Relaxed crystal structures

RhSbTeO6 (P-31c), relaxed in r2SCAN+rVV10:
{"group": "P-31c", "cell": {"a": 5.214, "c": 9.169}, "sites": [["Rh", "2c", "1/3", "2/3", 0.25], ["Sb", "2d", "2/3", "1/3", 0.25], ["Te", "2b", 0, 0, 0], ["O", "12i", 0.0049, 0.3524, 0.6315]]}

RhSbTeO6 (P31c), relaxed in r2SCAN+rVV10:
{"group": "P31c", "cell": {"a": 5.226, "c": 9.165}, "sites": [["Rh", "2b", "1/3", "2/3", 0.25], ["Sb", "2b", "2/3", "1/3", 0.2549], ["Te", "2a", 0, 0, 0.5088], ["O", "6c", 0.0096, 0.3375, 0.6348], ["O", "6c", 0.9997, 0.6309, 0.3713]]}

RhSbTeO6 (P-1), relaxed in r2SCAN+rVV10:
{"group": "P-1", "cell": {"a": 9.1, "b": 9.241, "c": 5.583, "alpha": 90.25, "beta": 75.09, "gamma": 104.71}, "sites": [["Rh", "2i", 0.1522, 0.0383, 0.7781], ["Rh", "2i", 0.1575, 0.2857, 0.2794], ["Sb", "2i", 0.1517, 0.549, 0.7759], ["Sb", "2i", 0.1451, 0.7876, 0.2785], ["Te", "2i", 0.4534, 0.1073, 0.3096], ["Te", "2i", 0.451, 0.3684, 0.8078], ["O", "2i", 0.2558, 0.2057, 0.9623], ["O", "2i", 0.2564, 0.1713, 0.4644], ["O", "2i", 0.2412, 0.7013, 0.977], ["O", "2i", 0.2387, 0.6747, 0.472], ["O", "2i", 0.0496, 0.8688, 0.5933], ["O", "2i", 0.0602, 0.4122, 0.0952], ["O", "2i", 0.0609, 0.3706, 0.6061], ["O", "2i", 0.053, 0.9079, 0.0975], ["O", "2i", 0.3785, 1.0105, 0.6459], ["O", "2i", 0.3807, 0.427, 0.146], ["O", "2i", 0.3559, 0.4952, 0.6719], ["O", "2i", 0.3557, 0.9365, 0.1699]]}

RhSbTeO6 (Cc), relaxed in r2SCAN+rVV10:
{"group": "Cc", "cell": {"a": 17.687, "b": 4.672, "c": 5.54, "beta": 111.54}, "sites": [["Rh", "4a", 0.077, 0.2596, 0.934], ["Sb", "4a", 0.9225, 0.2406, 0.0748], ["Te", "4a", 0.2386, 0.2303, 0.768], ["O", "4a", 0.131, 0.5479, 0.2144], ["O", "4a", 0.0273, 0.9525, 0.6608], ["O", "4a", 0.1839, 0.064, 0.0083], ["O", "4a", 0.8743, 0.9997, 0.7657], ["O", "4a", 0.9704, 0.5231, 0.3622], ["O", "4a", 0.8136, 0.4258, 0.9793]]}

RhSbTeO6 (P21), relaxed in r2SCAN+rVV10:
{"group": "P2_1", "cell": {"a": 4.606, "b": 4.704, "c": 39.918, "beta": 90.78}, "sites": [["Te", "2a", 0.2147, 0.527, 0.0266], ["Te", "2a", 0.7152, 0.9966, 0.0746], ["Te", "2a", 0.2275, 0.5253, 0.1236], ["Te", "2a", 0.708, 0.02, 0.1652], ["Rh", "2a", 0.2087, 0.5511, 0.208], ["Sb", "2a", 0.7159, 0.0453, 0.2468], ["Sb", "2a", 0.2248, 0.5439, 0.2875], ["Rh", "2a", 0.7284, 0.0427, 0.3254], ["Rh", "2a", 0.2335, 0.5431, 0.364], ["Sb", "2a", 0.7385, 0.0436, 0.4018], ["Sb", "2a", 0.2433, 0.5435, 0.4429], ["Rh", "2a", 0.7477, 0.0435, 0.4806], ["O", "2a", 0.885, 0.2394, 0.0117], ["O", "2a", 0.4237, 0.8954, 0.043], ["O", "2a", 0.9291, 0.6178, 0.058], ["O", "2a", 0.3877, 0.2472, 0.0939], ["O", "2a", 0.6477, 0.7516, 0.1116], ["O", "2a", -0.047, 0.2201, 0.1343], ["O", "2a", 0.4372, 0.4384, 0.1659], ["O", "2a", 0.019, 0.7536, 0.1709], ["O", "2a", 0.8949, 0.2271, 0.2068], ["O", "2a", 0.5001, 0.8584, 0.2118], ["O", "2a", 0.0085, 0.7221, 0.2489], ["O", "2a", 0.4188, 0.3578, 0.2487], ["O", "2a", 0.9288, 0.225, 0.285], ["O", "2a", 0.5177, 0.8613, 0.2856], ["O", "2a", 0.0206, 0.7205, 0.3249], ["O", "2a", 0.4343, 0.3632, 0.3249], ["O", "2a", 0.941, 0.222, 0.3645], ["O", "2a", 0.5268, 0.8646, 0.3645], ["O", "2a", 0.0333, 0.7253, 0.4043], ["O", "2a", 0.4442, 0.3617, 0.4043], ["O", "2a", 0.9485, 0.2253, 0.4404], ["O", "2a", 0.5375, 0.8617, 0.4404], ["O", "2a", 0.0407, 0.7222, 0.4802], ["O", "2a", 0.4547, 0.3648, 0.4802]]}

RhSbTeO6 (P21/c), relaxed in r2SCAN+rVV10:
{"group": "P2_1/c", "cell": {"a": 5.524, "b": 4.703, "c": 16.984, "beta": 91.98}, "sites": [["Rh", "4e", 0.8955, 0.7735, 0.1755], ["Sb", "4e", 0.4081, 0.2866, 0.1738], ["Te", "4e", 0.2257, 0.7811, 0.0217], ["O", "4e", 0.9169, 0.9234, 0.061], ["O", "4e", 0.4042, 0.0822, 0.0691], ["O", "4e", 0.1757, 0.5732, 0.1257], ["O", "4e", 0.6709, 0.4848, 0.1278], ["O", "4e", 0.1214, 0.0956, 0.2171], ["O", "4e", 0.6126, 0.9763, 0.2212]]}

RhSbTeO6 (P-1), relaxed in r2SCAN+rVV10:
{"group": "P-1", "cell": {"a": 8.714, "b": 9.289, "c": 5.532, "alpha": 90.21, "beta": 90.07, "gamma": 105.35}, "sites": [["Rh", "2i", 0.1562, 0.0394, 0.8536], ["Rh", "2i", 0.161, 0.2864, 0.3537], ["Sb", "2i", 0.1533, 0.5511, 0.8421], ["Sb", "2i", 0.1467, 0.7867, 0.3441], ["Te", "2i", 0.4537, 0.11, 0.2084], ["Te", "2i", 0.4535, 0.3668, 0.7092], ["O", "2i", 0.2662, 0.1924, 0.6018], ["O", "2i", 0.2653, 0.189, 0.1002], ["O", "2i", 0.2455, 0.6669, 0.5635], ["O", "2i", 0.2468, 0.7116, 0.0706], ["O", "2i", 0.0517, 0.8652, 0.6223], ["O", "2i", 0.0607, 0.4127, 0.1207], ["O", "2i", 0.0595, 0.3746, 0.6286], ["O", "2i", 0.0512, 0.9045, 0.1221], ["O", "2i", 0.3825, 0.0138, 0.8971], ["O", "2i", 0.3858, 0.4249, 0.3951], ["O", "2i", 0.3507, 0.4875, 0.8896], ["O", "2i", 0.351, 0.9413, 0.3913]]}

RhSbTeO6 (P21), relaxed in r2SCAN+rVV10:
{"group": "P2_1", "cell": {"a": 4.69, "b": 4.66, "c": 39.986, "beta": 90.52}, "sites": [["Te", "2a", 0.2251, 0.5448, 0.0248], ["Te", "2a", 0.7216, 1.0064, 0.0744], ["Te", "2a", 0.2406, 0.527, 0.1219], ["Te", "2a", 0.7334, 0.0341, 0.1668], ["Rh", "2a", 0.2283, 0.5577, 0.2065], ["Rh", "2a", 0.7217, 0.0402, 0.2456], ["Sb", "2a", 0.2322, 0.5386, 0.283], ["Sb", "2a", 0.7371, 0.0413, 0.3235], ["Rh", "2a", 0.2395, 0.5416, 0.363], ["Sb", "2a", 0.7424, 0.0415, 0.4024], ["Sb", "2a", 0.2456, 0.5415, 0.4429], ["Rh", "2a", 0.7485, 0.0415, 0.4809], ["O", "2a", 0.8798, 0.2804, 0.0115], ["O", "2a", 0.4684, 0.8992, 0.0394], ["O", "2a", 0.9744, 0.6474, 0.0592], ["O", "2a", 0.3751, 0.2322, 0.0927], ["O", "2a", 0.6471, 0.7413, 0.1093], ["O", "2a", 0.9416, 0.2387, 0.1332], ["O", "2a", 0.4367, 0.4157, 0.164], ["O", "2a", 0.0645, 0.782, 0.1704], ["O", "2a", 0.89, 0.2497, 0.2054], ["O", "2a", 0.5549, 0.8125, 0.2101], ["O", "2a", 0.0433, 0.7444, 0.2468], ["O", "2a", 0.4006, 0.3262, 0.246], ["O", "2a", 0.9171, 0.2489, 0.2864], ["O", "2a", 0.5462, 0.8364, 0.2862], ["O", "2a", 0.0513, 0.7411, 0.3231], ["O", "2a", 0.4226, 0.3423, 0.3231], ["O", "2a", 0.9264, 0.2373, 0.3631], ["O", "2a", 0.5526, 0.8457, 0.3631], ["O", "2a", 0.0544, 0.7387, 0.4034], ["O", "2a", 0.4307, 0.3443, 0.4034], ["O", "2a", 0.935, 0.241, 0.4406], ["O", "2a", 0.5558, 0.842, 0.4406], ["O", "2a", 0.0613, 0.7404, 0.4802], ["O", "2a", 0.4356, 0.3425, 0.4802]]}

RhSbTeO6 (P21), relaxed in r2SCAN+rVV10:
{"group": "P2_1", "cell": {"a": 5.491, "b": 4.681, "c": 34.563, "beta": 90.88}, "sites": [["Te", "2a", 0.0862, 0.3095, 0.0418], ["Te", "2a", 0.5401, 0.686, 0.0595], ["Te", "2a", 0.7069, 0.1884, 0.1423], ["Te", "2a", 0.1599, 0.781, 0.1616], ["Rh", "2a", 0.8244, 0.7679, 0.2386], ["Sb", "2a", 0.3339, 0.2812, 0.2378], ["Sb", "2a", 0.518, 0.7779, 0.313], ["Rh", "2a", 1.0205, 0.2763, 0.3126], ["Rh", "2a", 0.2112, 0.7768, 0.3877], ["Sb", "2a", 0.7116, 0.2767, 0.3876], ["Sb", "2a", 0.9037, 0.7765, 0.4626], ["Rh", "2a", 0.4039, 0.2766, 0.4625], ["O", "2a", 0.902, 0.6062, 0.019], ["O", "2a", 0.3965, 0.4246, 0.0192], ["O", "2a", 0.2288, 0.569, 0.0818], ["O", "2a", 0.7224, 0.3874, 0.0826], ["O", "2a", 0.5288, 0.8864, 0.1197], ["O", "2a", 1.0181, 0.0706, 0.1225], ["O", "2a", 0.8461, 0.9199, 0.1832], ["O", "2a", 0.3387, 0.0795, 0.1855], ["O", "2a", 0.113, 0.5784, 0.2142], ["O", "2a", 0.6091, 0.4667, 0.2155], ["O", "2a", 0.0407, 0.0965, 0.2588], ["O", "2a", 0.5309, 0.962, 0.2611], ["O", "2a", 0.3179, 0.4619, 0.2902], ["O", "2a", 0.8132, 0.6017, 0.2919], ["O", "2a", 0.7213, 0.0923, 0.3357], ["O", "2a", 0.2261, 0.9548, 0.3341], ["O", "2a", 1.0039, 0.4538, 0.3664], ["O", "2a", 0.51, 0.5932, 0.3648], ["O", "2a", 0.4185, 0.1003, 0.4088], ["O", "2a", 0.9131, 0.9609, 0.4107], ["O", "2a", 0.7022, 0.4606, 0.4396], ["O", "2a", 0.1967, 0.5999, 0.4414], ["O", "2a", 0.1056, 0.0924, 0.4855], ["O", "2a", 0.6109, 0.9531, 0.4837]]}

RhSbTeO6 (P1), relaxed in r2SCAN+rVV10:
{"group": "P1", "cell": {"a": 5.344, "b": 5.346, "c": 6.933, "alpha": 113.91, "beta": 116.08, "gamma": 43.67}, "sites": [["Te", "1a", 0.89, 0.11, 0], ["Rh", "1a", 0.844, 0.7953, 0.3824], ["Sb", "1a", 0.2044, 0.129, 0.5667], ["O", "1a", 0.9681, -0.0151, 0.2689], ["O", "1a", 1.0374, -0.0126, 0.66], ["O", "1a", 0.6565, 0.6034, 0.0969], ["O", "1a", 0.3982, 0.2639, 0.8677], ["O", "1a", 0.311, 0.2582, 0.3955], ["O", "1a", 0.7325, 0.6586, 0.5446]]}

RhSbTeO6 (P-1), relaxed in r2SCAN+rVV10:
{"group": "P-1", "cell": {"a": 4.85, "b": 5.368, "c": 16.474, "alpha": 90.14, "beta": 91.09, "gamma": 90.11}, "sites": [["Rh", "1a", 0, 0, 0], ["Rh", "1e", 0.5, 0.5, 0], ["Rh", "1f", 0.5, 0, 0.5], ["Rh", "1g", 0, 0.5, 0.5], ["Sb", "2i", 0.0014, 0.3417, 0.8474], ["Sb", "2i", 0.4779, 0.8399, 0.8484], ["Te", "2i", 0.0724, 0.0432, 0.315], ["Te", "2i", 0.469, 0.4487, 0.6317], ["O", "2i", 0.1621, 0.3202, 0.9567], ["O", "2i", 0.1704, 0.7344, 0.2604], ["O", "2i", 0.1684, 0.6375, 0.8018], ["O", "2i", 0.179, 0.4081, 0.3943], ["O", "2i", 0.186, 0.9726, 0.112], ["O", "2i", 0.232, 0.2358, 0.5545], ["O", "2i", 0.2949, 0.1269, 0.802], ["O", "2i", 0.3122, 0.7004, 0.552], ["O", "2i", 0.3233, 0.8945, 0.3946], ["O", "2i", 0.3314, 0.819, 0.9575], ["O", "2i", 0.3337, 0.4746, 0.1136], ["O", "2i", 0.3597, 0.2127, 0.2612]]}
